Relaxed surfaces of TlIn7P8 (F-43m)

Miller indices refer to the conventional cell with roughly a = 11.8 Å. A slab's termination, or an adsorbate's site, needn't be the most stable one. Unless it was free, the lattice is the bulk crystal's, which may come from another functional.

A (110) slab (21 In, 24 P and 3 Tl atoms), relaxed in r2SCAN+rVV10 with the first 16 atoms held:
48
Lattice="8.3448 0 0 0 11.8013 0 0 0 24.8594" pbc="T T F"
In 2.083 2.95 11.404
In 6.262 2.95 11.404
P 0 4.426 11.401
P 4.172 4.405 11.372
In 2.089 8.851 11.398
In 6.255 8.851 11.398
P 0 10.306 11.429
P 4.172 10.326 11.401
In 0 0.004 13.487
In 4.172 0 13.487
P 2.086 1.475 13.487
P 6.258 1.475 13.487
In 0 5.896 13.487
Tl 4.172 5.901 13.487
P 2.058 7.396 13.487
P 6.287 7.396 13.487
P 0 10.423 6.935
P 0 4.592 7.023
P 4.172 4.606 7.007
P 4.172 10.476 7.025
In 2.089 9.217 7.645
In 6.256 9.217 7.645
In 2.093 3.358 7.662
In 6.252 3.358 7.662
In 4.172 5.869 9.242
Tl 0 11.738 9.208
In 4.172 11.761 9.247
P 2.11 1.462 9.318
P 6.235 1.462 9.318
In 0 5.865 9.252
P 2.085 7.342 9.331
P 6.259 7.342 9.331
P 0 10.287 15.544
In 2.086 2.905 15.644
In 6.259 2.905 15.644
P 0 4.383 15.558
P 4.172 4.367 15.598
In 2.081 8.818 15.642
In 6.263 8.818 15.642
P 4.172 10.293 15.559
In 4.172 0.385 17.217
In 0 6.288 17.211
In 4.172 6.287 17.221
Tl 0 0.397 17.276
P 2.129 1.667 17.895
P 6.216 1.667 17.895
P 2.085 7.528 17.859
P 6.259 7.528 17.859

A (110) slab (21 In, 24 P and 3 Tl atoms), relaxed in r2SCAN+rVV10:
48
Lattice="8.3448 0 0 0 11.8013 0 0 0 26.9234" pbc="T T F"
P 0 4.562 7
P 4.172 4.562 6.979
In 2.089 3.422 7.648
In 6.256 3.422 7.648
P 2.084 7.484 9.015
P 6.261 7.484 9.015
In 4.172 6.045 9.148
P 2.105 1.406 9.236
P 6.24 1.406 9.236
In 0 6.037 9.174
Tl 0 0.053 9.758
In 4.172 0.106 9.768
P 4.172 4.367 11.231
P 0 4.39 11.283
In 2.098 8.543 11.259
In 6.247 8.543 11.259
In 2.082 2.939 11.42
In 6.262 2.939 11.42
P 4.172 10.1 11.444
P 0 10.051 11.497
P 2.09 1.374 13.462
P 6.255 1.374 13.462
In 0 5.744 13.462
Tl 4.172 5.723 13.462
P 2.063 7.249 13.462
P 6.282 7.249 13.462
In 0 11.686 13.462
In 4.172 11.669 13.462
P 0 10.051 15.426
In 2.082 2.939 15.504
In 6.262 2.939 15.504
P 4.172 10.1 15.479
P 0 4.39 15.64
P 4.172 4.367 15.693
In 2.098 8.543 15.665
In 6.247 8.543 15.665
Tl 0 0.053 17.165
In 4.172 0.106 17.156
P 2.105 1.406 17.687
P 6.24 1.406 17.687
In 0 6.037 17.75
In 4.172 6.045 17.775
P 2.084 7.484 17.908
P 6.261 7.484 17.908
In 2.089 3.422 19.276
In 6.256 3.422 19.276
P 0 4.562 19.924
P 4.172 4.562 19.945

A (331) slab (28 In, 32 P and 4 Tl atoms), relaxed in r2SCAN+rVV10 with the first 24 atoms held:
64
Lattice="8.3448 0 0 4.1724 18.1871 0 0 0 25.2249" pbc="T T F"
P 4.172 4.76 11.238
P 8.345 4.786 11.261
P 6.258 13.879 11.261
P 10.431 13.879 11.261
In 2.083 3.351 11.602
In 6.262 3.351 11.602
In 4.172 12.444 11.599
In 8.345 12.448 11.598
P 2.058 8.156 12.61
P 6.287 8.156 12.61
P 4.172 17.217 12.647
P 8.345 17.23 12.615
Tl 4.172 6.7 12.953
In 8.345 6.696 12.954
In 6.262 15.793 12.95
In 10.428 15.793 12.95
P 8.345 11.46 13.945
P 2.086 2.393 13.968
P 6.258 2.393 13.968
P 4.172 11.487 13.968
In 4.172 0.957 14.307
In 8.345 0.961 14.306
In 6.255 10.051 14.31
In 10.434 10.051 14.31
P 8.345 4.049 7.017
P 4.172 4.063 7.005
Tl 8.345 9.19 7.095
In 4.172 9.11 7.386
In 2.093 3.004 7.897
In 6.252 3.004 7.897
P 4.172 16.325 8.221
P 8.345 16.397 8.317
P 2.1 7.37 8.499
P 6.244 7.37 8.499
In 4.172 5.856 8.87
In 8.345 5.871 8.852
In 6.254 15.33 9.207
In 10.435 15.33 9.207
P 8.345 10.668 9.746
P 2.112 1.446 9.897
P 6.232 1.446 9.897
P 4.172 10.572 9.867
Tl 4.172 18.147 10.116
In 8.345 18.169 10.173
In 6.313 9.22 10.288
In 10.376 9.22 10.288
In 4.172 13.756 15.187
P 4.172 5.704 15.442
P 6.468 14.811 15.39
P 10.222 14.811 15.39
P 8.345 5.524 15.482
In 2.192 4.148 15.808
In 6.153 4.148 15.808
In 8.345 7.871 16.443
In 6.035 17.04 16.425
In 10.655 17.04 16.425
In 4.172 7.997 16.496
Tl 8.345 12.587 16.575
P 4.172 0.518 16.846
P 6.294 9.298 16.789
P 10.396 9.298 16.789
P 8.345 0.429 16.905
P 3.093 2.371 17.683
P 5.252 2.371 17.683

A (100) slab (14 In, 16 P and 2 Tl atoms), relaxed in r2SCAN+rVV10 with the first 12 atoms held:
32
Lattice="8.3448 0 0 0 8.3448 0 0 0 26.2101" pbc="T T F"
P 2.086 0 11.63
P 6.259 0 11.63
P 2.058 4.172 11.61
P 6.287 4.172 11.61
In 0 0 13.105
In 4.172 0 13.101
In 0 4.172 13.109
Tl 4.172 4.172 13.105
P 0 2.086 14.58
P 4.172 2.058 14.6
P 0 6.259 14.58
P 4.172 6.287 14.6
Tl 0 0 6.487
In 0 4.172 8.392
P 4.172 1.131 8.572
P 4.172 7.213 8.572
P 0 1.826 8.736
P 0 6.519 8.736
In 2.267 1.997 10.129
In 6.078 1.997 10.129
In 2.267 6.348 10.129
In 6.078 6.348 10.129
In 2.036 2.09 16.08
In 6.309 2.09 16.08
In 2.036 6.255 16.08
In 6.309 6.255 16.08
P 1.792 0 17.642
P 6.552 0 17.642
P 1.797 4.172 17.647
P 6.547 4.172 17.647
In 4.172 0 17.778
In 4.172 4.172 17.804

A (210) slab (28 In, 32 P and 4 Tl atoms), relaxed in r2SCAN+rVV10 with the first 20 atoms held:
64
Lattice="11.8013 0 0 -5.9007 13.1943 0 0 0 24.9556" pbc="T T F"
P 1.495 9.887 11.131
P -1.475 3.299 11.158
P 4.405 3.272 11.167
P -4.426 9.896 11.159
In -0.004 1.319 11.818
In 5.905 1.319 11.818
In -2.95 7.919 11.814
In 2.95 7.915 11.822
P 1.475 5.937 12.478
P 7.396 5.946 12.505
P 4.426 12.534 12.478
P -1.495 12.562 12.469
In 2.95 3.962 13.14
In 8.851 3.954 13.136
Tl 0 10.555 13.138
In 5.901 10.555 13.138
P 1.495 1.97 13.77
P 7.376 1.979 13.797
P -1.495 8.549 13.806
P 4.426 8.576 13.797
Tl 6.343 12.171 7.175
In 0.401 12.156 7.293
P -3.682 9.353 7.505
P 2.197 9.369 7.496
P 7.312 4.713 8.214
P 1.358 4.733 8.296
P -2.071 10.719 8.309
P 3.823 10.719 8.295
In 2.591 6.966 8.375
In 8.524 6.951 8.357
In -0.002 9.324 9.171
In 5.903 9.339 9.167
In 2.532 2.846 9.511
In 8.461 2.847 9.489
P 1.329 0.625 9.69
P 7.246 0.624 9.696
P -1.33 7.264 9.896
P 4.562 7.286 9.882
Tl 5.968 5.217 10.427
In 0.047 5.236 10.456
In -2.991 11.905 10.466
In 2.934 11.899 10.46
In 2.992 0.038 14.506
In 8.905 0.04 14.505
In -0.024 6.576 14.486
In 5.869 6.573 14.488
P -4.288 11.203 15.068
P 1.657 11.211 15.113
P -1.645 4.704 15.264
P 4.288 4.657 15.261
In 5.487 2.425 15.443
Tl -0.41 2.431 15.51
In -2.951 9.142 15.784
In 2.97 9.135 15.794
P 6.791 7.737 16.643
P 0.886 7.755 16.64
In -0.345 11.505 16.578
In 5.547 11.469 16.597
P 4.314 0.539 16.658
P 10.182 0.484 16.705
P -0.742 9.102 17.448
P 5.169 9.066 17.469
In -2.586 6.31 17.69
In 3.296 6.289 17.675
